Relaxed surfaces of Zn3Sb2O8 (C2/c)

Miller indices refer to the conventional cell with roughly a = 8.9 Å, b = 8.4 Å, c = 9.5 Å, beta = 116.1°. A slab's termination, or an adsorbate's site, needn't be the most stable one. Unless it was free, the lattice is the bulk crystal's, which may come from another functional.

A (001) slab (32 O, 8 Sb and 12 Zn atoms), relaxed in r2SCAN:
52
Lattice="6.0877 0 0 -0.2971 6.0805 0 0 0 31.2566" pbc="T T F"
O 3.578 4.034 7.642
O 0.647 0.267 8.012
Zn 1.96 5.002 8.177
O 0.389 3.759 8.283
Sb 5.01 5.055 8.31
O 3.868 0.466 8.376
Zn 0.621 1.973 8.982
O 2.279 2.091 10.119
Sb 3.643 0.727 10.291
O 4.786 5.282 10.268
O 5.212 2.008 10.419
O 2.019 5.343 10.42
Zn 2.452 3.611 11.289
Zn 0.222 5.37 11.453
O 0.674 3.643 12.198
O 3.907 0.889 12.276
Sb 5.463 2.245 12.403
O 0.668 0.812 12.608
O 3.941 3.63 12.559
Zn 2.389 0.743 13.52
O 5.212 2.433 14.393
O 2.261 5.093 14.394
Sb 3.75 3.862 14.548
O 2.458 2.288 14.713
O 5.071 5.225 14.843
Zn 0.747 4.873 15.572
Zn 5.286 0.977 15.684
O 0.962 0.625 16.414
O 3.576 3.561 16.544
Sb 2.284 1.988 16.708
O 3.772 0.756 16.863
O 0.821 3.417 16.864
Zn 3.644 5.106 17.736
O 5.365 5.038 18.648
O 2.092 2.22 18.698
Sb 0.57 3.604 18.853
O 2.126 4.961 18.981
O 5.359 2.206 19.059
Zn 5.811 0.479 19.804
Zn 3.581 2.239 19.967
O 4.014 0.506 20.837
O 0.821 3.841 20.838
O 1.247 0.568 20.988
Sb 2.39 5.123 20.965
O 3.754 3.759 21.137
Zn 5.413 3.876 22.274
Sb 1.023 0.795 22.947
O 2.165 5.383 22.881
O 5.644 2.091 22.974
Zn 4.074 0.848 23.08
O 5.386 5.583 23.244
O 2.455 1.816 23.615

A (110) slab (32 O, 8 Sb and 12 Zn atoms), relaxed in r2SCAN:
52
Lattice="6.0877 0 0 3.0712 9.0374 0 0 0 24.9315" pbc="T T F"
O 1.943 2.216 7.178
O 5.302 2.822 7.256
O 6.704 8.708 7.736
Zn 3.591 2.586 7.814
Zn 5.001 8.051 7.874
O 3.377 9.002 7.901
Sb 6.581 1.961 8.338
O 4.861 6.195 8.468
Zn 6.532 5.357 8.644
O 8.155 6.385 8.696
Sb 7.949 8.388 9.125
O 6.719 3.676 9.448
O 3.404 3.872 9.531
O 5.096 1.281 9.649
O 1.768 1.505 9.937
Sb 3.605 5.807 9.941
O 3.365 7.771 10.36
O 6.631 8.013 10.531
Sb 1.988 3.273 10.881
Zn 4.915 8.865 10.936
O 2.164 5.259 11.28
O 4.977 5.69 11.306
Zn 5.076 1.991 11.459
Zn 6.819 6.527 11.745
O 3.327 2.6 12.081
O 6.582 3.025 12.099
O 1.686 0.109 12.832
O 4.941 0.533 12.851
Zn 4.519 5.644 13.187
Zn 3.192 1.143 13.472
O 6.362 6.482 13.626
O 3.087 6.912 13.652
Zn 6.424 3.306 13.995
Sb 3.263 8.899 14.051
O 4.708 4.159 14.4
O 1.886 4.401 14.572
O 6.5 1.629 14.995
Sb 7.734 6.364 14.991
O 3.171 1.853 15.283
O 7.935 8.3 15.4
O 4.62 8.496 15.484
Sb 3.39 3.783 15.806
O 3.184 5.786 16.235
Zn 4.807 6.815 16.287
O 6.478 5.976 16.463
Sb 1.687 1.173 16.594
O 1.874 3.169 17.03
Zn 4.676 0.548 17.117
Zn 6.338 4.12 17.058
O 4.635 3.464 17.195
O 2.966 0.311 17.676
O 6.325 0.918 17.754

A (111) slab (48 O, 12 Sb and 18 Zn atoms), relaxed in r2SCAN:
78
Lattice="6.0877 0 0 -2.7195 12.4184 0 0 0 26.7602" pbc="T T F"
O 0.686 0.452 7.388
Zn 0.453 2.294 7.639
O 3.486 0.778 7.838
O 4.935 3.28 7.851
Zn -1.109 5.232 8.112
O 2.052 3.303 8.15
O 0.617 5.799 8.201
O 3.325 6.014 8.536
Sb -0.778 12.22 8.651
O -1.181 8.248 8.809
O 0.394 10.738 8.871
Zn 2.262 10.813 8.85
Sb 3.655 2.324 8.999
O 2.184 8.836 9.156
Sb 1.82 4.933 9.361
O -2.212 11.307 9.618
Zn 0.354 8.787 9.661
Sb 3.49 7.592 9.836
O 2.185 1.225 10.01
O 5.021 1.611 10.179
O 3.358 3.873 10.237
O 0.546 4.038 10.545
O 2.049 6.439 10.696
Zn 0.761 2.182 10.96
O -1.299 6.486 11.05
Zn 4.892 4.553 11.282
Zn 3.672 10.621 11.438
O 3.679 8.688 11.547
O 0.339 8.827 11.718
Zn 4.536 0.781 11.869
O 1.885 11.261 11.905
O -0.904 11.423 12.347
O 0.25 1.308 12.602
Zn 2.049 6.198 12.634
Sb -1.057 7.646 12.657
O 3.051 1.63 12.8
Sb 0.635 10.296 13.046
O 4.77 3.924 13.101
O 1.948 4.308 13.346
O 0.287 6.491 13.415
Sb 1.599 0.503 13.714
O 3.552 6.875 13.659
O -0.817 9.169 13.96
Sb 3.292 3.153 14.103
Zn 0.185 4.601 14.126
O 1.985 9.492 14.158
O 0.419 11.795 14.413
Zn 3.786 10.018 14.892
O -2.37 11.957 14.855
O 1.895 1.972 15.042
O 4.643 2.111 15.213
Zn 4.65 0.178 15.322
Zn 3.43 6.246 15.478
O 3.534 4.313 15.711
Zn 1.474 8.617 15.801
O 0.185 4.36 16.064
O 1.688 6.762 16.215
O -1.123 6.926 16.524
O 3.302 9.188 16.581
O 0.049 9.574 16.75
Sb 4.832 3.207 16.924
Zn 1.881 2.013 17.099
O 1.727 11.91 17.143
Sb 0.415 5.866 17.4
O 0.05 1.963 17.604
Sb -1.421 8.475 17.762
O 1.841 0.061 17.889
Zn 3.341 12.405 17.91
O 3.416 2.552 17.952
Sb 0.293 10.998 18.109
O 4.998 4.786 18.224
O 1.618 5 18.559
Zn 3.344 5.567 18.648
O 0.182 7.496 18.61
O 3.387 7.519 18.909
O -1.251 10.021 18.922
Zn 1.781 8.505 19.122
O 1.548 10.347 19.373

A (010) slab (48 O, 12 Sb and 18 Zn atoms), relaxed in r2SCAN:
78
Lattice="8.8169 0 0 4.2411 8.5511 0 0 0 26.5628" pbc="T T F"
O 4.221 0.8 7.894
O 6.716 3.476 7.894
O 4.577 5.508 7.917
O 10.601 7.318 7.917
Zn 2.201 0.963 7.982
Zn 8.736 3.313 7.982
O 8.993 1.128 8.083
O 1.945 3.147 8.083
O 8.388 5.453 8.087
O 6.79 7.373 8.087
Sb 6.388 5.374 8.372
Sb 8.79 7.452 8.372
Zn 5.469 2.138 8.667
Zn 3.181 6.413 8.845
Sb 8.668 1.033 9.977
O 6.745 1.239 10
O 4.193 3.037 10
Sb 2.269 3.242 9.977
O 1.974 1.213 10.109
O 8.964 3.063 10.109
O 10.991 5.217 10.246
O 4.187 7.61 10.246
O 6.424 5.165 10.264
O 8.754 7.661 10.264
Zn 7.9 4.289 11.178
Zn 7.278 8.538 11.178
Zn 5.854 0.172 11.333
Zn 5.083 4.103 11.333
O 8.834 0.9 12.002
O 2.103 3.375 12.002
O 4.361 0.876 12.35
O 6.576 3.4 12.35
Sb 10.824 5.379 12.303
O 4.047 5.475 12.278
O 8.894 5.494 12.292
O 6.285 7.333 12.292
Sb 4.354 7.448 12.303
O 11.132 7.351 12.278
Zn 1.06 2.138 13.147
Zn 7.589 6.413 13.416
O 10.89 5.151 14.213
O 4.288 7.675 14.213
Sb 4.295 1.103 14.26
O 2.365 1.218 14.271
O 6.335 1.2 14.284
O 4.603 3.076 14.284
O 8.573 3.057 14.271
Sb 6.642 3.172 14.26
O 6.547 5.176 14.561
O 8.632 7.651 14.561
Zn 3.566 4.448 15.229
Zn 11.612 8.379 15.229
Zn 1.371 0.013 15.385
Zn 9.566 4.263 15.385
O 4.462 0.942 16.317
O 8.712 0.89 16.299
O 6.475 3.334 16.317
O 2.226 3.386 16.299
O 8.503 5.488 16.454
O 6.676 7.338 16.454
Sb 6.38 5.309 16.586
O 4.457 5.515 16.563
O 10.722 7.312 16.563
Sb 8.798 7.518 16.586
Zn 5.469 2.138 17.718
Zn 3.181 6.413 17.896
Sb 8.676 1.099 18.191
Sb 2.261 3.177 18.191
O 1.859 1.178 18.476
O 9.078 3.098 18.476
O 6.705 5.404 18.479
O 8.474 7.423 18.479
O 6.865 1.233 18.645
O 4.072 3.043 18.645
Zn 8.73 5.238 18.581
Zn 6.448 7.588 18.581
O 10.75 5.076 18.669
O 4.428 7.751 18.669
